Relaxed surfaces of MoMnO4 (C2/m)

Miller indices refer to the conventional cell with roughly a = 10.5 Å, b = 9.5 Å, c = 7.2 Å, beta = 106.3°. A slab's termination, or an adsorbate's site, needn't be the most stable one. Unless it was free, the lattice is the bulk crystal's, which may come from another functional.

A (110) slab with OH added as an adsorbate (1 H, 16 Mn, 16 Mo and 65 O atoms, net moment 1 μB), relaxed in r2SCAN+U with the first 28 atoms held:
98
Lattice="8.9697 0 0 0.1161 11.1041 0 0 0 26.8992" pbc="T T F"
O 5.088 4.977 6.274
O 0.665 10.525 6.269
O 2.019 2.089 6.431
O 2.15 4.869 6.379
O 6.563 7.641 6.429
O 6.693 10.421 6.38
O 8.068 1.965 6.48
O 3.639 7.52 6.475
O 5.223 1.903 6.605
O 7.899 5.042 6.591
O 0.796 7.452 6.619
O 3.474 10.597 6.597
Mn 3.755 3.398 6.676
Mn 8.298 8.95 6.676
Mn 0.421 3.573 6.771
Mn 4.964 9.124 6.77
Mo 1.871 0.346 6.98
Mo 6.682 1.021 7.033
Mo 6.416 5.898 6.979
Mo 2.258 6.571 7.035
O 1.601 0.403 8.711
O 3.936 3.354 8.737
O 6.152 5.958 8.712
O 8.466 8.914 8.738
O 6.837 0.842 8.766
O 0.355 3.941 8.81
O 2.426 6.387 8.766
O 4.899 9.489 8.81
Mo 4.152 3.127 10.454
Mo 8.927 3.83 10.509
Mo 8.693 8.666 10.452
Mo 4.513 9.376 10.51
Mn 1.438 0.596 10.803
Mn 7.067 0.748 10.839
O 8.784 2.054 10.811
O 5.593 2.221 10.799
O 7.389 4.591 10.818
Mn 5.986 6.152 10.83
Mn 2.648 6.299 10.839
O 4.378 7.597 10.817
O 1.188 7.794 10.801
O 2.981 10.15 10.809
O 2.773 2.209 11.051
O 7.347 7.714 11.055
O 4.275 4.79 11.236
O 8.79 10.326 11.241
O 1.211 4.796 11.377
O 5.788 10.319 11.368
O 1.293 0.848 13.004
O 2.791 6.407 13.132
O 7.231 0.853 13.169
O 5.81 6.462 13.173
O 8.714 3.441 13.35
O 4.234 9.027 13.312
O 4.094 1.055 13.545
O 5.894 3.406 13.477
Mn 8.955 10.438 13.517
O 2.707 3.582 13.56
Mn 4.411 4.879 13.564
Mn 1.072 5.052 13.592
O 1.413 8.918 13.596
O 7.226 9.11 13.627
Mn 5.613 10.597 13.588
Mo 2.557 1.809 13.865
Mo 7.322 2.526 13.929
O 8.542 6.562 13.932
Mo 2.892 8.063 13.926
Mo 7.022 7.393 14.117
O 2.171 1.685 15.564
O 4.798 4.704 15.602
O 3.126 7.804 15.634
O 0.179 10.405 15.583
O 7.467 2.342 15.66
O 1.233 5.117 15.668
O 5.41 10.82 15.659
O 6.509 7.469 15.807
Mo 4.831 4.599 17.347
Mo 0.736 5.251 17.344
Mo 0.334 10.161 17.304
O 8.163 6.07 17.428
Mo 5.163 10.854 17.396
Mn 2.084 2.063 17.604
Mn 7.717 2.237 17.727
Mn 3.306 7.796 17.704
O 1.812 9.305 17.687
O 3.589 0.643 17.817
O 3.368 3.74 17.838
Mn 6.659 7.553 17.79
O 7.936 9.14 17.812
O 0.501 3.526 17.943
O 6.228 3.692 17.897
O 4.931 6.335 17.91
O 4.985 9.123 17.921
O 0.332 0.737 17.999
O 6.417 0.616 18.096
O 1.924 6.271 18.164
O 6.78 7.435 19.575
H 7.386 8.113 19.898

A (110) slab with O added as an adsorbate (16 Mn, 16 Mo and 65 O atoms), relaxed in r2SCAN+U with the first 28 atoms held:
97
Lattice="8.9697 0 0 0.1161 11.1041 0 0 0 26.8992" pbc="T T F"
O 5.088 4.977 6.274
O 0.665 10.525 6.269
O 2.019 2.089 6.431
O 2.15 4.869 6.379
O 6.563 7.641 6.429
O 6.693 10.421 6.38
O 8.068 1.965 6.48
O 3.639 7.52 6.475
O 5.223 1.903 6.605
O 7.899 5.042 6.591
O 0.796 7.452 6.619
O 3.474 10.597 6.597
Mn 3.755 3.398 6.676
Mn 8.298 8.95 6.676
Mn 0.421 3.573 6.771
Mn 4.964 9.124 6.77
Mo 1.871 0.346 6.98
Mo 6.682 1.021 7.033
Mo 6.416 5.898 6.979
Mo 2.258 6.571 7.035
O 1.601 0.403 8.711
O 3.936 3.354 8.737
O 6.152 5.958 8.712
O 8.466 8.914 8.738
O 6.837 0.842 8.766
O 0.355 3.941 8.81
O 2.426 6.387 8.766
O 4.899 9.489 8.81
Mo 4.15 3.127 10.455
Mo 8.929 3.83 10.509
Mo 8.7 8.67 10.452
Mo 4.514 9.376 10.51
Mn 1.437 0.594 10.804
Mn 7.067 0.751 10.836
O 8.785 2.055 10.81
O 5.59 2.222 10.805
O 7.39 4.592 10.815
Mn 5.99 6.152 10.826
Mn 2.653 6.303 10.835
O 4.387 7.598 10.82
O 1.2 7.807 10.8
O 2.983 10.15 10.818
O 2.767 2.211 11.049
O 7.361 7.709 11.063
O 4.276 4.789 11.238
O 8.793 10.331 11.239
O 1.217 4.799 11.371
O 5.791 10.318 11.365
O 1.277 0.864 13.017
O 2.79 6.415 13.126
O 7.233 0.859 13.167
O 5.822 6.457 13.165
O 8.699 3.457 13.322
O 4.244 9.017 13.325
O 4.09 1.048 13.495
O 5.882 3.401 13.519
Mn 8.953 10.447 13.533
O 2.713 3.584 13.56
Mn 4.412 4.887 13.568
Mn 1.075 5.054 13.572
O 1.424 8.945 13.6
O 7.226 9.121 13.599
Mn 5.613 10.603 13.575
Mo 2.567 1.809 13.858
Mo 7.328 2.529 13.93
O 8.57 6.582 13.894
Mo 2.889 8.065 13.93
Mo 7.043 7.401 14.084
O 2.217 1.672 15.565
O 4.787 4.739 15.62
O 1.242 5.103 15.647
O 3.114 7.794 15.637
O 9.068 10.341 15.617
O 5.378 10.864 15.636
O 7.516 2.336 15.655
O 6.547 7.478 15.777
Mo 0.766 5.242 17.329
Mo 0.288 10.131 17.34
Mo 4.856 4.611 17.361
O 8.196 6.055 17.418
Mo 5.158 10.872 17.377
Mn 2.097 2.06 17.605
Mn 7.741 2.222 17.726
Mn 3.298 7.817 17.706
O 1.784 9.297 17.688
O 3.605 0.674 17.841
Mn 6.652 7.551 17.755
O 0.533 3.516 17.934
O 6.247 3.677 17.87
O 3.401 3.752 17.86
O 4.955 9.142 17.872
O 7.918 9.082 17.889
O 0.327 0.723 17.995
O 5.007 6.355 17.952
O 6.444 0.597 18.063
O 1.969 6.259 18.134
O 6.726 7.454 19.565

A (110) slab with O added as an adsorbate (16 Mn, 16 Mo and 65 O atoms, net moment 2 μB), relaxed in r2SCAN+U with the first 28 atoms held:
97
Lattice="8.9697 0 0 0.1161 11.1041 0 0 0 26.8992" pbc="T T F"
O 5.088 4.977 6.274
O 0.665 10.525 6.269
O 2.019 2.089 6.431
O 2.15 4.869 6.379
O 6.563 7.641 6.429
O 6.693 10.421 6.38
O 8.068 1.965 6.48
O 3.639 7.52 6.475
O 5.223 1.903 6.605
O 7.899 5.042 6.591
O 0.796 7.452 6.619
O 3.474 10.597 6.597
Mn 3.755 3.398 6.676
Mn 8.298 8.95 6.676
Mn 0.421 3.573 6.771
Mn 4.964 9.124 6.77
Mo 1.871 0.346 6.98
Mo 6.682 1.021 7.033
Mo 6.416 5.898 6.979
Mo 2.258 6.571 7.035
O 1.601 0.403 8.711
O 3.936 3.354 8.737
O 6.152 5.958 8.712
O 8.466 8.914 8.738
O 6.837 0.842 8.766
O 0.355 3.941 8.81
O 2.426 6.387 8.766
O 4.899 9.489 8.81
Mo 4.151 3.126 10.454
Mo 8.925 3.831 10.508
Mo 8.695 8.668 10.451
Mo 4.512 9.378 10.51
Mn 1.436 0.596 10.803
Mn 7.067 0.747 10.841
O 8.783 2.056 10.811
O 5.591 2.22 10.805
O 7.385 4.589 10.813
Mn 5.987 6.155 10.83
Mn 2.647 6.298 10.841
O 4.373 7.603 10.83
O 1.189 7.791 10.787
O 2.982 10.153 10.816
O 2.772 2.208 11.05
O 7.348 7.718 11.059
O 4.271 4.79 11.234
O 8.79 10.33 11.234
O 1.205 4.801 11.379
O 5.783 10.317 11.378
O 1.286 0.856 13.003
O 5.824 6.448 13.146
O 7.234 0.851 13.171
O 2.795 6.401 13.15
O 8.707 3.444 13.348
O 4.253 9.005 13.374
O 5.889 3.401 13.509
O 2.703 3.586 13.547
O 1.419 8.918 13.497
Mn 8.961 10.438 13.525
O 4.083 1.047 13.571
Mn 4.409 4.879 13.559
Mn 1.066 5.052 13.596
O 7.233 9.117 13.636
Mn 5.612 10.598 13.595
Mo 2.547 1.816 13.868
Mo 7.325 2.521 13.938
O 8.543 6.575 13.939
Mo 2.87 8.065 13.931
Mo 7.014 7.394 14.103
O 2.143 1.718 15.563
O 4.727 4.714 15.61
O 0.339 10.358 15.572
O 7.489 2.325 15.666
O 1.163 5.095 15.678
O 3.005 7.836 15.655
O 5.472 10.82 15.67
O 6.473 7.449 15.785
Mo 0.359 10.148 17.306
Mo 4.787 4.582 17.352
Mo 0.672 5.246 17.353
Mo 5.169 10.825 17.397
O 8.104 6.094 17.453
Mn 2.059 2.042 17.606
Mn 7.688 2.221 17.738
Mn 3.271 7.779 17.718
O 7.893 9.193 17.712
O 3.558 0.575 17.76
Mn 6.636 7.558 17.775
O 1.785 9.267 17.816
O 3.351 3.689 17.861
O 6.208 3.694 17.872
O 4.872 6.308 17.946
O 4.997 9.073 17.894
O 0.315 0.741 17.975
O 0.456 3.529 17.96
O 6.363 0.632 18.146
O 1.889 6.234 18.157
O 6.766 7.474 19.48

A (110) slab with O2H added as an adsorbate (1 H, 16 Mn, 16 Mo and 66 O atoms, net moment 1 μB), relaxed in r2SCAN+U with the first 28 atoms held:
99
Lattice="8.9697 0 0 0.1161 11.1041 0 0 0 26.8992" pbc="T T F"
O 5.088 4.977 6.274
O 0.665 10.525 6.269
O 2.019 2.089 6.431
O 2.15 4.869 6.379
O 6.563 7.641 6.429
O 6.693 10.421 6.38
O 8.068 1.965 6.48
O 3.639 7.52 6.475
O 5.223 1.903 6.605
O 7.899 5.042 6.591
O 0.796 7.452 6.619
O 3.474 10.597 6.597
Mn 3.755 3.398 6.676
Mn 8.298 8.95 6.676
Mn 0.421 3.573 6.771
Mn 4.964 9.124 6.77
Mo 1.871 0.346 6.98
Mo 6.682 1.021 7.033
Mo 6.416 5.898 6.979
Mo 2.258 6.571 7.035
O 1.601 0.403 8.711
O 3.936 3.354 8.737
O 6.152 5.958 8.712
O 8.466 8.914 8.738
O 6.837 0.842 8.766
O 0.355 3.941 8.81
O 2.426 6.387 8.766
O 4.899 9.489 8.81
Mo 4.155 3.117 10.453
Mo 8.938 3.828 10.511
Mo 8.694 8.68 10.452
Mo 4.502 9.384 10.508
Mn 1.443 0.603 10.83
Mn 7.073 0.748 10.839
O 8.799 2.051 10.824
O 5.614 2.24 10.806
O 7.407 4.6 10.818
Mn 5.981 6.15 10.804
Mn 2.641 6.301 10.842
O 4.359 7.61 10.816
O 1.171 7.78 10.79
O 2.964 10.147 10.815
O 2.802 2.171 11.054
O 7.323 7.756 11.06
O 4.25 4.781 11.232
O 8.812 10.342 11.235
O 1.24 4.771 11.374
O 5.756 10.348 11.378
O 5.831 6.409 13.008
O 1.285 0.89 13.129
O 7.221 0.853 13.15
O 2.809 6.408 13.172
O 8.687 3.452 13.36
O 4.278 9 13.355
O 5.857 3.382 13.527
Mn 4.415 4.889 13.523
O 1.459 8.952 13.5
O 2.693 3.571 13.607
Mn 1.076 5.043 13.597
O 8.634 6.597 13.559
O 7.246 9.136 13.562
Mn 8.955 10.434 13.559
Mn 5.613 10.605 13.596
O 4.016 1.025 13.907
Mo 7.308 2.515 13.932
Mo 7.099 7.363 13.868
Mo 2.894 8.077 13.938
Mo 2.485 1.843 14.072
O 4.68 4.804 15.585
O 6.706 7.244 15.566
O 0.321 10.271 15.609
O 1.957 1.906 15.75
O 7.466 2.279 15.653
O 0.908 5.258 15.676
O 3.05 7.883 15.669
O 5.718 10.662 15.684
Mo 4.802 4.622 17.319
O 3.551 0.516 17.448
Mo 0.633 5.279 17.408
Mo 0.36 10.144 17.353
Mo 5.221 10.805 17.358
Mn 6.618 7.606 17.605
Mn 7.704 2.236 17.714
Mn 3.268 7.795 17.736
Mn 2.102 1.985 17.766
O 6.255 3.758 17.789
O 8.124 6.15 17.795
O 7.881 9.263 17.848
O 0.314 0.763 17.944
O 0.473 3.532 17.924
O 3.42 3.655 17.854
O 1.772 9.249 17.892
O 4.885 6.316 17.986
O 5.009 9.086 17.964
O 1.967 6.181 18.13
O 6.297 0.714 18.171
O 2.202 1.909 19.635
H 3.786 2.828 19.947
O 3.517 1.899 20.064

A (110) slab with O2H added as an adsorbate (1 H, 16 Mn, 16 Mo and 66 O atoms, net moment 1 μB), relaxed in r2SCAN+U with the first 28 atoms held:
99
Lattice="8.9697 0 0 0.1161 11.1041 0 0 0 26.8992" pbc="T T F"
O 5.088 4.977 6.274
O 0.665 10.525 6.269
O 2.019 2.089 6.431
O 2.15 4.869 6.379
O 6.563 7.641 6.429
O 6.693 10.421 6.38
O 8.068 1.965 6.48
O 3.639 7.52 6.475
O 5.223 1.903 6.605
O 7.899 5.042 6.591
O 0.796 7.452 6.619
O 3.474 10.597 6.597
Mn 3.755 3.398 6.676
Mn 8.298 8.95 6.676
Mn 0.421 3.573 6.771
Mn 4.964 9.124 6.77
Mo 1.871 0.346 6.98
Mo 6.682 1.021 7.033
Mo 6.416 5.898 6.979
Mo 2.258 6.571 7.035
O 1.601 0.403 8.711
O 3.936 3.354 8.737
O 6.152 5.958 8.712
O 8.466 8.914 8.738
O 6.837 0.842 8.766
O 0.355 3.941 8.81
O 2.426 6.387 8.766
O 4.899 9.489 8.81
Mo 4.153 3.115 10.453
Mo 8.936 3.827 10.511
Mo 8.692 8.679 10.452
Mo 4.5 9.383 10.508
Mn 1.441 0.601 10.83
Mn 7.071 0.746 10.84
O 8.797 2.051 10.826
O 5.611 2.236 10.806
O 7.404 4.597 10.817
Mn 5.978 6.148 10.803
Mn 2.638 6.299 10.843
O 4.356 7.609 10.818
O 1.168 7.778 10.791
O 2.963 10.145 10.814
O 2.797 2.172 11.052
O 7.32 7.755 11.055
O 4.247 4.78 11.232
O 8.809 10.341 11.235
O 1.235 4.77 11.378
O 5.753 10.346 11.382
O 5.83 6.406 13.006
O 1.285 0.889 13.129
O 7.221 0.851 13.154
O 2.807 6.404 13.176
O 8.688 3.448 13.368
O 4.28 8.993 13.367
O 5.857 3.381 13.518
Mn 4.415 4.887 13.527
O 1.46 8.951 13.497
O 2.693 3.568 13.61
Mn 1.073 5.042 13.601
O 8.629 6.594 13.574
O 7.247 9.133 13.561
Mn 8.954 10.433 13.558
Mn 5.612 10.602 13.601
O 4.015 1.024 13.908
Mo 7.305 2.514 13.934
Mo 7.092 7.362 13.873
Mo 2.891 8.073 13.943
Mo 2.483 1.841 14.074
O 4.688 4.788 15.588
O 6.687 7.248 15.568
O 0.32 10.267 15.607
O 7.452 2.284 15.657
O 0.916 5.256 15.682
O 3.036 7.878 15.674
O 5.714 10.659 15.688
O 1.955 1.899 15.753
Mo 4.791 4.611 17.324
Mo 0.628 5.281 17.412
Mo 0.359 10.143 17.35
Mo 5.224 10.802 17.364
O 3.561 0.524 17.461
Mn 6.61 7.605 17.606
Mn 7.702 2.236 17.716
Mn 3.261 7.791 17.741
Mn 2.1 1.985 17.768
O 3.398 3.651 17.846
O 6.238 3.745 17.809
O 8.114 6.149 17.787
O 7.882 9.26 17.848
O 0.315 0.764 17.937
O 0.461 3.538 17.931
O 1.773 9.254 17.891
O 4.872 6.308 17.986
O 5.006 9.083 17.969
O 1.955 6.185 18.145
O 6.309 0.704 18.173
O 2.178 1.879 19.641
O 3.492 1.87 20.083
H 3.716 2.816 20.094

A (110) slab (16 Mn, 16 Mo and 64 O atoms), relaxed in r2SCAN+U with the first 28 atoms held:
96
Lattice="8.9697 0 0 0.1161 11.1041 0 0 0 26.8992" pbc="T T F"
O 5.088 4.977 6.274
O 0.665 10.525 6.269
O 2.019 2.089 6.431
O 2.15 4.869 6.379
O 6.563 7.641 6.429
O 6.693 10.421 6.38
O 8.068 1.965 6.48
O 3.639 7.52 6.475
O 5.223 1.903 6.605
O 7.899 5.042 6.591
O 0.796 7.452 6.619
O 3.474 10.597 6.597
Mn 3.755 3.398 6.676
Mn 8.298 8.95 6.676
Mn 0.421 3.573 6.771
Mn 4.964 9.124 6.77
Mo 1.871 0.346 6.98
Mo 6.682 1.021 7.033
Mo 6.416 5.898 6.979
Mo 2.258 6.571 7.035
O 1.601 0.403 8.711
O 3.936 3.354 8.737
O 6.152 5.958 8.712
O 8.466 8.914 8.738
O 6.837 0.842 8.766
O 0.355 3.941 8.81
O 2.426 6.387 8.766
O 4.899 9.489 8.81
Mo 4.155 3.125 10.455
Mo 8.938 3.831 10.511
Mo 8.695 8.679 10.454
Mo 4.512 9.382 10.51
Mn 1.441 0.6 10.81
Mn 7.074 0.756 10.838
O 8.795 2.054 10.81
O 5.61 2.246 10.818
O 7.405 4.603 10.817
Mn 5.984 6.152 10.81
Mn 2.647 6.307 10.841
O 4.368 7.605 10.813
O 1.183 7.798 10.802
O 2.98 10.156 10.815
O 2.791 2.194 11.067
O 7.335 7.746 11.071
O 4.263 4.784 11.238
O 8.807 10.336 11.238
O 1.242 4.782 11.364
O 5.787 10.333 11.363
O 1.289 0.87 13.043
O 5.833 6.42 13.043
O 7.242 0.862 13.162
O 2.814 6.414 13.163
O 8.705 3.46 13.318
O 4.281 9.011 13.32
O 4.095 1.041 13.576
O 5.89 3.399 13.619
O 2.707 3.591 13.591
Mn 4.429 4.89 13.561
Mn 1.092 5.047 13.59
O 8.64 6.595 13.575
O 1.466 8.952 13.601
O 7.252 9.143 13.594
Mn 8.972 10.443 13.563
Mn 5.636 10.6 13.587
Mo 2.567 1.814 13.896
Mo 7.354 2.519 13.946
Mo 7.11 7.366 13.895
Mo 2.926 8.074 13.944
O 2.195 1.704 15.6
O 4.643 4.836 15.636
O 6.738 7.254 15.599
O 0.24 10.375 15.637
O 7.607 2.281 15.658
O 0.935 5.26 15.687
O 3.166 7.844 15.659
O 5.486 10.812 15.685
Mo 4.835 4.644 17.364
Mo 0.683 5.317 17.421
Mo 0.414 10.193 17.368
Mo 5.229 10.868 17.419
Mn 2.138 2.087 17.637
Mn 6.68 7.639 17.635
Mn 7.774 2.265 17.719
Mn 3.347 7.818 17.72
O 3.629 0.613 17.814
O 6.306 3.766 17.755
O 8.175 6.176 17.822
O 1.877 9.31 17.779
O 3.466 3.685 17.938
O 8.004 9.248 17.933
O 0.408 0.791 18.024
O 0.538 3.573 17.967
O 4.95 6.342 18.028
O 5.083 9.123 17.965
O 6.439 0.689 18.123
O 2.018 6.232 18.12
